Relaxed structures from a DFT study of WO(C2H4)Cl3 adsorbed on W(110)

They can include metastable forms and reference structures, such as a clean host or a free molecule. Learned potentials proposed many of the starting structures, and made any amorphous part.

A slab (C2Cl3H4OW65), relaxed in rev-vdW-DF2 with the first 32 atoms held:
75
Lattice="10.9878 0 0 -3.6626 10.3594 0 0 0 25" pbc="T T F"
W 0 0 6
W 2.747 0 6
W 5.494 0 6
W 8.241 0 6
W -0.916 2.59 6
W 1.831 2.59 6
W 4.578 2.59 6
W 7.325 2.59 6
W -1.831 5.18 6
W 0.916 5.18 6
W 3.663 5.18 6
W 6.41 5.18 6
W -2.747 7.769 6
W 0 7.769 6
W 2.747 7.769 6
W 5.494 7.769 6
W 0.916 1.295 8.243
W 3.663 1.295 8.243
W 6.41 1.295 8.243
W 9.156 1.295 8.243
W 0 3.885 8.243
W 2.747 3.885 8.243
W 5.494 3.885 8.243
W 8.241 3.885 8.243
W -0.916 6.475 8.243
W 1.831 6.475 8.243
W 4.578 6.475 8.243
W 7.325 6.475 8.243
W -1.831 9.064 8.243
W 0.916 9.064 8.243
W 3.663 9.064 8.243
W 6.41 9.064 8.243
W 0.003 0.01 10.486
W 8.24 0.011 10.472
W -0.915 2.595 10.48
W 1.838 2.585 10.495
W 4.57 2.584 10.494
W 7.314 2.602 10.5
W 0.903 5.179 10.48
W 3.651 5.153 10.481
W 6.408 5.185 10.5
W 9.138 5.183 10.486
W -2.746 7.773 10.474
W 0.006 7.761 10.491
W 2.752 7.763 10.511
W 5.494 7.791 10.478
W -0.908 10.35 10.477
W 1.846 10.354 10.499
W 0.895 1.301 12.641
W 6.447 1.271 12.634
W 9.15 1.31 12.637
W 0.004 3.889 12.636
W -1.881 9.095 12.626
W 6.414 9.052 12.624
W 3.68 1.257 12.692
W 8.303 3.843 12.672
W 2.695 3.907 12.667
W 5.495 3.896 12.726
W -0.916 6.507 12.665
W 1.829 6.468 12.729
W 4.552 6.5 12.681
W 7.316 6.504 12.7
W 0.866 9.073 12.673
W 3.677 9.101 12.827
C 0.515 7.319 14.405
Cl 3.914 2.93 14.609
Cl 7.104 4.779 14.603
H -0.552 6.983 14.676
H 0.472 8.434 14.666
W 3.569 7.136 14.934
O 3.68 8.947 14.872
C 1.503 6.688 15.387
H 1.298 5.62 15.547
H 1.443 7.193 16.377
Cl 4.556 5.891 16.578

A slab (C2Cl3H4OW65), relaxed in rev-vdW-DF2 with the first 32 atoms held:
75
Lattice="10.9878 0 0 -3.6626 10.3594 0 0 0 25" pbc="T T F"
W 0 0 6
W 2.747 0 6
W 5.494 0 6
W 8.241 0 6
W -0.916 2.59 6
W 1.831 2.59 6
W 4.578 2.59 6
W 7.325 2.59 6
W -1.831 5.18 6
W 0.916 5.18 6
W 3.663 5.18 6
W 6.41 5.18 6
W -2.747 7.769 6
W 0 7.769 6
W 2.747 7.769 6
W 5.494 7.769 6
W 0.916 1.295 8.243
W 3.663 1.295 8.243
W 6.41 1.295 8.243
W 9.156 1.295 8.243
W 0 3.885 8.243
W 2.747 3.885 8.243
W 5.494 3.885 8.243
W 8.241 3.885 8.243
W -0.916 6.475 8.243
W 1.831 6.475 8.243
W 4.578 6.475 8.243
W 7.325 6.475 8.243
W -1.831 9.064 8.243
W 0.916 9.064 8.243
W 3.663 9.064 8.243
W 6.41 9.064 8.243
W 8.23 0.003 10.515
W 10.971 0.005 10.501
W -0.914 2.605 10.48
W 1.833 2.598 10.478
W 4.57 2.593 10.477
W 7.345 2.592 10.504
W -1.831 5.181 10.505
W 0.919 5.196 10.483
W 3.671 5.177 10.499
W 6.41 5.179 10.506
W -2.747 7.769 10.488
W -0.007 7.752 10.486
W 2.734 7.768 10.485
W 5.481 7.779 10.507
W -0.916 10.349 10.481
W 1.806 10.326 10.462
W 1.004 1.259 12.647
W 6.332 1.278 12.592
W 2.77 3.895 12.637
W 1.838 6.507 12.646
W -1.852 9.047 12.645
W 3.591 1.339 12.671
W -0.026 3.897 12.661
W 5.463 3.917 12.722
W 8.184 3.875 12.737
W -0.934 6.459 12.661
W 4.574 6.48 12.655
W 7.312 6.497 12.651
W 0.928 9.041 12.671
W 6.471 9.047 12.703
W 3.698 9.091 12.744
W 9.258 1.397 12.79
O 5.131 9.89 14.039
C -0.137 2.241 14.355
H 0.126 3.333 14.624
Cl 4.655 0.344 14.659
H 0.804 1.687 14.699
W 7.628 1.196 14.752
Cl 6.832 3.524 15.062
C 9.693 1.819 15.252
H 9.991 0.939 15.846
H 9.423 2.651 15.923
Cl 3.614 10.32 16.712

A slab (C2Cl3H4OW65), relaxed in rev-vdW-DF2 with the first 32 atoms held:
75
Lattice="10.9878 0 0 -3.6626 10.3594 0 0 0 25" pbc="T T F"
W 0 0 6
W 2.747 0 6
W 5.494 0 6
W 8.241 0 6
W -0.916 2.59 6
W 1.831 2.59 6
W 4.578 2.59 6
W 7.325 2.59 6
W -1.831 5.18 6
W 0.916 5.18 6
W 3.663 5.18 6
W 6.41 5.18 6
W -2.747 7.769 6
W 0 7.769 6
W 2.747 7.769 6
W 5.494 7.769 6
W 0.916 1.295 8.243
W 3.663 1.295 8.243
W 6.41 1.295 8.243
W 9.156 1.295 8.243
W 0 3.885 8.243
W 2.747 3.885 8.243
W 5.494 3.885 8.243
W 8.241 3.885 8.243
W -0.916 6.475 8.243
W 1.831 6.475 8.243
W 4.578 6.475 8.243
W 7.325 6.475 8.243
W -1.831 9.064 8.243
W 0.916 9.064 8.243
W 3.663 9.064 8.243
W 6.41 9.064 8.243
W 2.733 0.01 10.494
W 10.973 0.014 10.5
W -0.912 2.592 10.5
W 1.832 2.601 10.5
W 4.583 2.593 10.499
W 7.346 2.573 10.504
W 0.941 5.202 10.454
W 3.682 5.172 10.481
W 6.428 5.16 10.499
W 9.152 5.181 10.474
W -0.011 7.775 10.486
W 2.752 7.772 10.493
W 5.501 7.757 10.487
W 8.236 7.775 10.488
W 4.573 10.346 10.474
W 1.823 10.358 10.48
W 3.716 1.244 12.636
W 6.382 1.268 12.65
W -0.039 4.025 12.62
W -0.913 6.506 12.645
W 1.837 6.487 12.624
W 7.333 6.461 12.644
W 3.648 9.022 12.617
W 6.403 9.011 12.637
W -1.833 9.076 12.648
W 9.105 1.222 12.737
W 2.751 3.86 12.716
W 5.478 3.863 12.652
W 4.576 6.433 12.656
W 0.903 9.058 12.666
W 0.897 1.277 12.799
W 8.283 3.863 12.799
O 1.262 3.184 13.984
W -0.591 2.661 14.859
Cl 8.768 0.822 15.164
Cl 8.305 3.982 15.226
Cl 1.02 0.81 15.283
H 1.244 4.049 16.412
H -0.319 5.019 16.436
C 0.151 4.033 16.463
C -0.509 2.944 17.103
H 0.079 2.146 17.56
H 9.496 3.094 17.555

A slab (C2Cl3H4OW65), relaxed in rev-vdW-DF2 with the first 32 atoms held:
75
Lattice="10.9878 0 0 -3.6626 10.3594 0 0 0 25" pbc="T T F"
W 0 0 6
W 2.747 0 6
W 5.494 0 6
W 8.241 0 6
W -0.916 2.59 6
W 1.831 2.59 6
W 4.578 2.59 6
W 7.325 2.59 6
W -1.831 5.18 6
W 0.916 5.18 6
W 3.663 5.18 6
W 6.41 5.18 6
W -2.747 7.769 6
W 0 7.769 6
W 2.747 7.769 6
W 5.494 7.769 6
W 0.916 1.295 8.243
W 3.663 1.295 8.243
W 6.41 1.295 8.243
W 9.156 1.295 8.243
W 0 3.885 8.243
W 2.747 3.885 8.243
W 5.494 3.885 8.243
W 8.241 3.885 8.243
W -0.916 6.475 8.243
W 1.831 6.475 8.243
W 4.578 6.475 8.243
W 7.325 6.475 8.243
W -1.831 9.064 8.243
W 0.916 9.064 8.243
W 3.663 9.064 8.243
W 6.41 9.064 8.243
W 2.737 0.015 10.514
W 5.492 0.001 10.481
W 1.824 2.595 10.511
W 4.561 2.594 10.515
W 7.323 2.581 10.493
W 10.057 2.573 10.482
W 0.928 5.199 10.48
W 3.667 5.187 10.482
W 6.417 5.168 10.483
W 9.146 5.186 10.471
W -2.735 7.767 10.482
W 0.008 7.774 10.493
W 2.747 7.779 10.493
W 5.494 7.769 10.496
W 4.57 10.358 10.494
W 7.319 10.352 10.478
W -0.036 3.92 12.583
W 4.602 6.481 12.627
W 6.41 9.04 12.625
W 3.742 1.237 12.708
W 0.89 1.268 12.726
W 6.408 1.297 12.662
W 9.138 1.298 12.69
W 2.761 3.913 12.732
W 5.526 3.909 12.656
W 8.215 3.914 12.685
W -0.948 6.498 12.678
W 1.82 6.491 12.691
W 7.312 6.486 12.652
W -1.845 9.026 12.654
W 0.914 9.064 12.662
W 3.658 9.067 12.652
O 2.537 2.073 14.081
Cl -1.143 4.635 14.787
W 1.01 3.156 14.879
Cl 10.504 1.222 15
Cl 2.32 5.236 14.977
C 1.851 2.676 16.904
H 1.837 1.59 17.041
H 2.837 3.135 17.025
C 0.664 3.442 17.085
H -0.252 2.947 17.418
H 0.741 4.491 17.386

A slab (C2Cl3H4OW65), relaxed in rev-vdW-DF2 with the first 32 atoms held:
75
Lattice="10.9878 0 0 -3.6626 10.3594 0 0 0 25" pbc="T T F"
W 0 0 6
W 2.747 0 6
W 5.494 0 6
W 8.241 0 6
W -0.916 2.59 6
W 1.831 2.59 6
W 4.578 2.59 6
W 7.325 2.59 6
W -1.831 5.18 6
W 0.916 5.18 6
W 3.663 5.18 6
W 6.41 5.18 6
W -2.747 7.769 6
W 0 7.769 6
W 2.747 7.769 6
W 5.494 7.769 6
W 0.916 1.295 8.243
W 3.663 1.295 8.243
W 6.41 1.295 8.243
W 9.156 1.295 8.243
W 0 3.885 8.243
W 2.747 3.885 8.243
W 5.494 3.885 8.243
W 8.241 3.885 8.243
W -0.916 6.475 8.243
W 1.831 6.475 8.243
W 4.578 6.475 8.243
W 7.325 6.475 8.243
W -1.831 9.064 8.243
W 0.916 9.064 8.243
W 3.663 9.064 8.243
W 6.41 9.064 8.243
W 0.004 0.013 10.478
W 2.744 0.009 10.466
W -0.908 2.596 10.481
W 1.832 2.59 10.495
W 4.587 2.582 10.493
W 7.335 2.575 10.491
W -1.834 5.185 10.482
W 0.921 5.168 10.48
W 3.656 5.17 10.488
W 6.405 5.181 10.491
W 2.751 7.741 10.504
W -2.751 7.78 10.48
W -0.001 7.764 10.485
W 5.488 7.77 10.517
W 1.841 10.354 10.504
W 4.592 10.352 10.496
W 0.93 1.312 12.627
W 5.504 3.832 12.634
W 8.263 3.866 12.631
W -0.938 6.461 12.63
W -1.798 9.064 12.638
W 3.667 1.298 12.658
W 6.374 1.306 12.69
W 9.171 1.295 12.677
W 0.016 3.895 12.651
W 2.744 3.907 12.656
W 7.37 6.424 12.684
W 1.856 6.477 12.705
W 0.833 9.116 12.653
W 6.481 9.097 12.689
W 4.604 6.459 12.759
W 3.683 9.004 12.769
O 2.023 8.139 13.908
Cl 7.719 0.467 14.738
Cl 6.023 6.04 14.832
W 4.746 8.16 14.998
Cl 6.88 9.143 15.206
H 2.766 6.328 15.85
H 2.288 8.784 16.22
C 3.513 6.957 16.34
C 3.242 8.361 16.54
H 4.127 6.417 17.07
H 3.684 8.869 17.408
